Relaxed structures: amorphous Fe57B35Ta8

A learned potential made each cell by melting and quenching, and DFT then relaxed it at 0 K.

A cell of the glass, with its volume free (B34Fe56Ta8), relaxed in r2SCAN:
98
Lattice="9.9434 0 0 0 9.9434 0 0 0 9.9434" pbc="T T T"
Fe 1.403 7.644 0.017
Fe 1.94 5.249 0.064
B 4.05 5.406 0.188
Fe 3.181 9.478 0.383
Ta 5.815 0.997 0.615
B 9.508 1.817 0.725
Fe 5.912 6.544 0.715
Fe 1.389 2.987 0.843
B 0.222 6.048 0.798
B 3.241 4.211 1.219
Fe 5.255 4.289 1.541
Fe 3.727 7.16 1.534
Fe 1.212 0.492 1.616
Fe 7.645 2.614 1.592
B 5.514 8.799 1.614
Fe 8.303 0.283 1.719
B 8.699 6.038 1.699
Fe 9.724 8.135 1.746
B 1.941 8.416 1.916
Ta 3.528 2.085 2.106
Fe 7.349 7.52 2.292
B 5.832 2.49 2.445
Fe 0.162 4.526 2.36
Fe 1.47 6.486 2.462
Fe 7.424 4.697 2.728
Fe 3.44 9.482 2.819
Fe 9.553 2.219 2.901
B 1.601 3.084 3.046
B 9.812 0.124 3.115
Fe 2.959 4.76 3.144
B 5.149 8.169 3.168
Fe 5.615 0.535 3.255
Fe 5.328 6.001 3.386
B 8.751 8.735 3.417
Fe 7.332 2.166 4.044
Fe 3.257 7.282 4.018
Fe 1.054 8.637 3.97
Ta 9.33 6.528 4.067
Fe 1.392 1.243 4.151
Fe 5.291 3.494 4.22
B 3.701 1.134 4.338
B 7.144 6.148 4.256
Fe 6.928 8.349 4.418
Fe 0.546 3.93 4.664
B 2.709 9.642 4.75
Fe 2.888 3.073 4.881
Fe 8.842 0.177 4.956
B 6.688 0.443 5.042
B 4.143 5.151 4.964
Fe 4.732 9.289 5.118
Fe 8.056 4.267 5.198
B 9.278 2.289 5.258
B 1.201 7.121 5.398
Fe 2.228 5.429 5.511
Fe 6.033 5.487 5.836
B 1.262 9.702 5.814
Fe 5.109 1.656 5.927
B 1.05 2.431 5.892
Fe 7.779 6.992 6.166
Fe 2.763 8.197 6.171
B 5.606 7.752 6.301
Fe 2.706 1.132 6.364
Fe 9.78 8.395 6.449
Fe 7.547 1.773 6.53
Fe 0.021 5.668 6.479
B 6.327 3.526 6.601
Fe 6.901 9.249 6.642
Fe 4.157 6.402 6.745
Fe 4.209 3.867 6.762
Fe 0.17 1.094 7.13
Fe 9.269 3.363 7.133
Fe 1.814 6.549 7.695
B 8.314 0.049 7.758
B 3.712 2.024 7.842
Ta 1.684 3.656 7.802
Fe 8.079 5.47 7.88
Ta 4.567 9.621 7.928
B 8.281 8.184 8.03
Fe 1.83 9.113 7.998
B 7.457 3.407 8.091
B 6.66 0.539 8.233
Fe 6.23 7.333 8.215
B 9.898 7.417 8.232
Fe 5.69 2.311 8.328
B 3.399 5.215 8.384
Ta 5.742 4.869 8.63
B 0.219 5.817 8.871
B 0.176 2.244 9.035
Fe 3.75 7.197 9.019
Fe 2.067 1.312 9.079
Fe 8.055 1.693 9.101
Fe 3.714 3.411 9.419
Ta 9.771 9.65 9.434
B 3.985 1.428 9.491
Fe 8.564 6.962 9.773
Ta 8.969 4.12 9.905
B 5.121 8.499 9.91
Fe 7.201 8.902 9.885

A cell of the glass, with its volume free (B36Fe58Ta8), relaxed in r2SCAN:
102
Lattice="10.0245 0 0 0 10.0245 0 0 0 10.0245" pbc="T T T"
Fe 4.303 0.311 0.026
Ta 6.399 1.995 0.343
Fe 9.568 1.639 0.465
Fe 9.522 5.584 0.46
B 9.983 9.486 0.524
B 3.335 2.116 0.555
B 1.582 2.506 0.583
B 3.418 8.45 0.637
Fe 6.475 4.672 0.697
Fe 4.284 5.89 0.681
Fe 7.506 6.92 0.796
Fe 7.626 9.631 0.85
Fe 5.508 8.061 0.956
B 0.414 3.682 1.155
B 9.103 8.097 1.229
Fe 1.745 5.433 1.28
Fe 1.117 7.806 1.288
Ta 2.122 0.314 1.591
Fe 8.461 3.554 1.652
B 4.665 3.985 1.946
B 4.339 9.448 2.005
B 7.967 5.517 2.111
B 8.046 1.492 2.181
Fe 2.663 3.27 2.168
Fe 4.42 1.599 2.256
Fe 3.345 7.617 2.406
Fe 9.489 9.71 2.51
Fe 6.292 0.127 2.902
Fe 6.327 2.969 2.909
Fe 7.49 8.032 2.923
Ta 0.429 2.07 2.965
Ta 5.685 5.903 3.012
B 1.6 6.649 2.996
Fe 9.521 6.871 2.951
B 5.221 8.232 3.061
Fe 0.494 4.665 3.211
Fe 3.16 5.306 3.195
B 8.293 2.768 3.473
Fe 1.378 8.631 3.658
Fe 8.071 4.761 3.879
Fe 4.347 3.5 4.146
Fe 3.967 9.636 4.082
B 5.131 1.508 4.18
Fe 2.819 1.595 4.158
Fe 8.29 0.838 4.278
B 2.064 3.505 4.298
B 9.22 8.792 4.388
B 6.308 4.26 4.66
B 7.471 9.009 4.712
Fe 3.472 7.211 4.763
Fe 9.479 3.047 5.048
Fe 1.217 6.465 4.995
Fe 5.855 7.809 5.026
Fe 0.483 0.358 5.087
B 2.869 4.851 5.095
B 6.736 5.875 5.119
B 9.58 5.205 5.161
Fe 8.463 7.015 5.303
B 1.36 2.264 5.457
B 2.141 8.957 5.477
Fe 6.288 0.396 5.591
B 4.329 1.216 5.696
B 0.349 8.24 5.698
B 7.854 2.104 5.848
Fe 4.858 5.196 5.795
Fe 5.767 2.767 5.981
Fe 1.124 4.25 6.145
Fe 2.522 0.733 6.43
Fe 4.336 9.092 6.415
B 2.777 5.729 6.53
Ta 7.856 4.408 6.594
Fe 8.382 9.079 6.628
B 4.308 7.051 6.665
Ta 3.257 3.182 6.932
Fe 2.37 7.768 7.14
Fe 6.23 6.595 7.187
Ta 9.918 1.969 7.341
Fe 0.745 9.478 7.346
Ta 0.211 6.23 7.407
B 8.197 7.148 7.413
B 6.495 9.709 7.499
Fe 7.147 1.824 7.704
Fe 4.85 1.016 7.788
B 2.131 4.962 7.985
B 3.194 9.743 8.094
Fe 4.083 5.725 8.221
Fe 5.71 3.923 8.405
Fe 4.481 8.137 8.748
Fe 8.435 0.296 8.803
Fe 7.836 5.706 8.809
Fe 7.014 8.146 8.793
Fe 2.222 1.448 8.869
Fe 0.758 3.862 9.017
B 4.25 2.396 9.104
Fe 9.429 8.025 9.115
B 6.241 0.011 9.182
B 0.441 0.346 9.15
Fe 8.382 3.432 9.198
Fe 2.048 6.568 9.322
B 5.86 6.384 9.351
Fe 1.945 8.937 9.4
Fe 3.102 3.966 9.657

A cell of the glass, with its volume free (B34Fe56Ta8), relaxed in r2SCAN:
98
Lattice="9.9218 0 0 0 9.9218 0 0 0 9.9218" pbc="T T T"
B 7.317 4.688 0.263
B 8.892 7.501 0.41
B 0.376 8.656 0.392
B 8.039 1.55 0.496
B 2.399 2.899 0.477
B 4.565 7.436 0.533
Fe 4.693 9.47 0.565
B 0.674 2.974 0.7
B 3.303 4.448 1.048
Fe 2.513 8.073 1.084
Fe 8.352 9.358 1.145
B 1.956 5.923 1.234
Ta 6.66 6.756 1.235
Fe 5.371 4.298 1.408
Ta 9.556 5.212 1.401
B 1.669 1.768 1.554
Fe 3.957 2.25 1.731
Fe 1.082 9.817 1.902
B 3.203 0.115 2.078
Ta 6.328 1.179 2.104
Fe 4.01 6.208 2.075
Fe 1.796 3.742 2.306
Fe 7.481 3.788 2.305
Ta 9.405 1.94 2.425
Fe 0.16 7.666 2.371
B 6.693 8.823 2.382
Fe 4.689 8.41 2.623
B 8.082 7.808 2.766
B 3.68 4.303 2.954
B 5.971 5.479 3.199
Fe 1.95 6.026 3.29
Fe 8.074 5.653 3.575
Fe 2.593 8.633 3.566
Fe 1.925 1.469 3.677
B 3.458 2.708 3.665
Fe 8.031 9.713 3.698
B 7.582 2.037 3.787
Fe 4.23 0.704 3.902
Fe 0.17 4.157 3.97
B 0.072 6.161 3.988
Fe 6.448 7.411 4.019
B 5.957 9.464 3.959
Ta 5.558 3.31 4.105
Fe 0.416 9.677 4.26
B 0.994 7.594 4.457
Ta 4.156 6.04 4.736
B 8.918 1.359 4.752
Fe 8.804 7.69 4.809
Fe 2.499 3.954 4.853
Fe 8.372 3.273 5.321
Fe 6.466 1.124 5.387
B 2.545 7.628 5.365
B 7.033 8.879 5.364
Fe 6.568 5.282 5.535
Fe 4.848 8.515 5.603
Fe 3.626 1.983 5.808
Fe 1.387 5.928 5.828
Fe 2.396 9.71 5.775
Fe 0.638 1.949 5.864
B 0.602 3.975 5.942
Fe 8.95 5.598 5.959
B 6.539 3.141 6.238
Fe 8.843 9.731 6.165
Fe 0.757 8.121 6.613
Fe 4.736 4.232 6.757
B 5.289 6.415 6.901
Fe 7.37 7.275 6.894
Fe 3.33 7.264 7.234
Fe 2.412 4.14 7.257
Fe 6.803 9.54 7.298
B 2.227 1.015 7.384
B 0.532 0.451 7.476
Fe 5.624 2.166 7.749
B 9.822 6.613 7.683
Ta 4.301 0.035 7.77
Ta 8.416 1.784 7.757
B 3.391 2.294 7.779
Fe 7.41 4.216 7.807
Fe 0.007 4.468 7.817
B 1.667 6.005 7.953
Fe 1.265 2.348 8.54
Fe 9.196 8.764 8.473
Fe 5.551 7.676 8.561
Fe 1.797 9.099 8.629
Fe 5.599 5.252 8.842
Fe 8.228 6.158 8.944
B 3.63 8.199 9.178
Fe 4.033 3.388 9.296
B 7.435 8.14 9.261
Fe 6.731 0.253 9.452
Fe 3.339 6.084 9.457
Fe 1.585 4.538 9.647
Fe 0.769 6.817 9.569
Fe 0.002 0.823 9.818
B 4.965 1.463 9.772
Fe 6.516 2.805 9.818
Fe 8.884 3.329 9.764
Fe 2.833 0.891 9.887

A cell of the glass, with its volume free (B36Fe58Ta8), relaxed in r2SCAN:
102
Lattice="10.0448 0 0 0 10.0448 0 0 0 10.0448" pbc="T T T"
Ta 2.968 7.473 0.02
Fe 0.948 2.786 0.182
Fe 7.42 4.193 0.218
B 4.028 5.451 0.638
B 5.407 8.382 0.57
Fe 6.376 0.31 0.823
B 4.322 1.024 0.919
Fe 0.406 6.898 0.909
Fe 8.634 1.88 1.04
B 9.367 3.785 0.999
Ta 9.026 9.177 1.01
Ta 3.458 3.169 1.097
B 5.503 4.718 1.071
B 0.532 0.904 1.29
B 8.85 5.426 1.412
Fe 6.058 2.742 1.586
Fe 1.443 9.041 1.57
Fe 3.913 9.246 1.728
B 2.755 5.687 1.796
Fe 0.825 4.801 2.017
B 8.54 7.125 2
Fe 6.667 8.249 2.105
Fe 4.544 7.001 2.166
Fe 6.863 5.645 2.328
B 2.346 7.402 2.265
Fe 2.338 1.036 2.357
Fe 0.4 2.51 2.61
Fe 8.189 3.609 2.817
Fe 7.567 1.018 2.906
Fe 4.535 4.757 2.938
Ta 4.755 1.141 3.225
Fe 0.02 0.237 3.346
Fe 0.425 7.688 3.328
Fe 8.958 5.92 3.59
Ta 2.547 3.28 3.824
Fe 2.251 6.041 3.84
Fe 8.226 8.428 3.917
B 6.514 9.722 3.876
B 8.96 2.056 3.999
Fe 2.562 8.766 3.963
B 4.249 6.487 4.112
Fe 5.891 3.281 4.207
Fe 4.951 8.53 4.232
B 7.397 4.773 4.355
Fe 0.095 4.041 4.507
Fe 6.162 6.501 4.7
Fe 2.489 0.847 5.1
B 0.465 6.004 5.146
B 9.553 7.455 5.196
Fe 8.092 0.451 5.271
B 4.139 2.318 5.272
B 6.685 8.774 5.326
Fe 0.369 1.851 5.382
Fe 4.054 4.765 5.39
B 1.373 7.587 5.367
B 1.822 4.946 5.541
Fe 5.574 0.702 5.634
Fe 0.202 9.445 5.714
B 3.814 9.356 5.699
B 6.403 4.694 5.822
Fe 3.498 7.171 5.84
Fe 8.342 5.796 5.881
Ta 7.995 3 5.993
Fe 2.406 3.181 6.415
Fe 8.141 8.06 6.643
B 6.943 9.631 6.839
B 9.217 1.127 6.906
Fe 5.377 3.034 6.851
Fe 0.079 4.496 6.881
Fe 5.341 8.358 6.911
Fe 0.271 7.018 7.104
Fe 3.673 1.001 7.195
Fe 5.274 5.856 7.165
B 3.935 4.298 7.417
Ta 2.202 8.766 7.406
Fe 2.437 5.684 7.626
B 5.597 0.236 7.734
Fe 1.034 1.541 7.697
Fe 7.334 1.236 7.767
Fe 7.351 4.907 7.915
B 8.629 6.433 7.953
B 6.95 6.985 8.016
B 3.968 7.316 7.985
Fe 9.532 9.597 8.249
B 6.796 3.057 8.393
B 1.103 3.668 8.401
Fe 3.006 2.969 8.637
Fe 9.048 2.818 8.68
B 1.111 6.815 8.935
Fe 7.029 8.882 8.953
Fe 5.088 4.214 9.149
Fe 4.517 9.353 9.137
Fe 5.084 1.737 9.166
Fe 9.772 5.163 9.281
B 8.173 0.627 9.485
B 0.904 8.481 9.511
Fe 5.539 6.621 9.567
Ta 2.326 0.505 9.746
B 9.948 1.013 9.688
B 7.118 2.045 9.761
Fe 2.056 4.99 9.901
Fe 7.943 6.773 9.983
